Relaxed structures from a DFT study of interstitial O in amorphous In-Zn oxide (In:Zn = 2:1)

They can include metastable forms and reference structures, such as a clean host or a free molecule. Learned potentials proposed many of the starting structures, and made any amorphous part.

A periodic cell (In48O97Zn24, charge -2), relaxed in HSE06:
169
Lattice="13.0532 0 0 0 13.0532 0 0 0 13.0532" pbc="T T T"
O 9.907 8.847 0.181
O 0.248 7.832 0.316
Zn 4.508 4.562 0.352
Zn 10.305 10.773 0.419
In 0.989 12.253 0.408
O 6.747 3.686 0.518
O 5.236 6.337 0.5
O 4.792 11.456 0.539
O 5.286 1.022 0.575
Zn 6.597 10.57 0.618
O 9.307 12.65 0.738
In 11.109 0.702 0.806
O 12.027 11.791 0.849
Zn 3.465 7.221 0.937
In 7.356 5.566 1.025
O 12.707 4.95 1.1
O 2.692 5.453 1.079
O 2.535 0.534 1.222
O 9.399 4.703 1.221
O 13.002 1.465 1.266
O 3.362 9.012 1.547
O 7.93 7.485 1.608
Zn 5.9 2.471 1.827
O 4.024 3.182 1.756
In 0.095 6.895 2.13
In 4.375 12.899 2.083
Zn 8.027 13.003 2.084
Zn 9.722 8.381 2.241
O 10.601 2.073 2.331
Zn 8.89 3.084 2.33
In 12.456 3.266 2.251
O 7.182 11.182 2.278
O 1.219 11.517 2.425
O 10.317 10.329 2.5
O 7.51 1.752 2.621
O 11.134 7.13 2.67
Zn 10.292 5.454 2.85
In 12.308 10.784 2.844
In 1.094 0.697 2.899
In 2.728 4.343 2.978
O 0.496 8.896 3.05
O 6.471 5.462 3.057
In 2.508 9.934 3.154
O 1.181 2.884 3.445
In 6.74 7.526 3.351
O 1.33 5.878 3.505
O 3.992 11.419 3.525
Zn 5.775 10.64 3.671
O 11.679 4.356 3.81
O 12.298 12.944 3.761
O 5.295 0.724 3.897
O 9.019 4.327 3.884
O 8.448 8.762 3.867
In 8.838 10.851 3.934
O 9.06 12.941 3.86
Zn 10.671 0.965 4.059
O 5.327 8.805 4.192
O 2.381 0.656 4.44
In 7.293 0.785 4.724
O 7.003 11.562 4.818
In 7.296 4.819 4.929
O 3.531 4.014 4.996
In 0.047 5.234 5.042
O 12.067 10.29 4.982
In 0.391 8.697 5.143
O 2.308 9.516 5.199
Zn 10.225 3.704 5.317
In 4.015 12.834 5.3
O 7.012 6.86 5.401
In 1.915 2.336 5.542
O 6.935 2.712 5.526
Zn 12.696 12.175 5.47
O 10.251 1.819 5.747
Zn 5.005 2.96 5.871
In 8.557 8.225 5.868
O 0.414 6.947 6.081
O 9.16 10.383 6.083
In 5.178 8.298 6.205
O 1.248 4.145 6.411
O 11.594 4.652 6.419
O 1.249 12.093 6.48
O 3.714 1.611 6.601
O 8.796 4.77 6.605
O 10.367 7.791 6.616
O 5.004 11.654 6.625
O 0.226 1.719 6.713
In 7.199 11.117 6.805
O 7.839 0.133 6.9
In 3.039 5.122 6.875
In 11.091 9.99 6.859
O 5.754 4.306 7.142
O 4.303 6.728 7.134
O 11.441 12.27 7.084
O 6.991 8.947 7.159
In 2.124 10.344 7.17
In 9.888 0.585 7.381
O 0.216 9.353 7.403
In 10.362 5.881 7.587
In 12.606 3.377 7.725
In 7.602 3.534 7.712
O 3.968 9.38 7.718
In 0.287 0.094 8.016
Zn 0.532 7.34 8.022
O 2.064 6.167 8.47
O 8.747 2.063 8.633
In 3.55 1.624 8.724
O 3.504 3.709 8.68
In 4.669 11.387 8.676
O 2.674 11.704 8.726
O 10.906 4.162 8.939
O 11.906 6.741 8.878
Zn 7.49 7.997 8.861
O 10.857 9.74 8.877
O 6.81 11.272 8.912
In 7.288 0.412 9.006
Zn 5.199 4.8 8.972
In 3.575 7.699 8.981
O 5.209 0.491 9.069
O 8.934 6.669 9.066
O 1.639 1.147 9.367
O 11.82 1.349 9.357
Zn 12.922 9.761 9.421
O 9.261 12.653 9.431
O 0.574 3.855 9.478
O 1.732 8.652 9.609
O 0.051 11.701 9.597
O 6.9 4.204 9.684
O 5.758 8.185 9.804
Zn 9.492 10.753 9.785
In 10.486 7.955 9.984
In 2.414 4.779 10.149
In 10.229 2.64 10.234
O 4.229 5.995 10.214
O 8.516 9.113 10.256
In 12.215 5.271 10.376
Zn 8.361 5.452 10.496
In 1.984 12.324 10.557
In 6.593 9.998 10.68
In 11.633 12.688 10.693
O 4.671 10.934 10.829
In 0.384 2.264 10.883
O 12.274 8.709 10.975
O 7.101 1.084 11.113
O 1.032 5.908 11.305
O 3.486 0.544 11.378
O 8.909 3.778 11.402
In 1.222 8.02 11.527
O 10.29 11.353 11.526
In 6.768 3.137 11.563
O 11.782 3.551 11.594
O 10.744 6.353 11.564
In 5.438 7.122 11.634
O 0.347 0.322 11.744
O 10.45 1.113 11.819
O 4.667 3.413 11.799
In 8.752 12.896 11.771
O 7.485 6.417 11.947
In 5.353 12.804 11.865
O 1.888 3.283 11.97
O 3.363 8.043 12.032
O 7.155 11.594 11.999
O 1.873 10.919 12.151
O 6.363 8.993 12.548
Zn 10.364 4.609 12.63
Zn 11.504 7.912 12.681
Zn 8.187 8.116 12.726
In 3.675 9.996 12.677
In 3.397 2.032 12.884
Zn 1.171 4.857 12.997
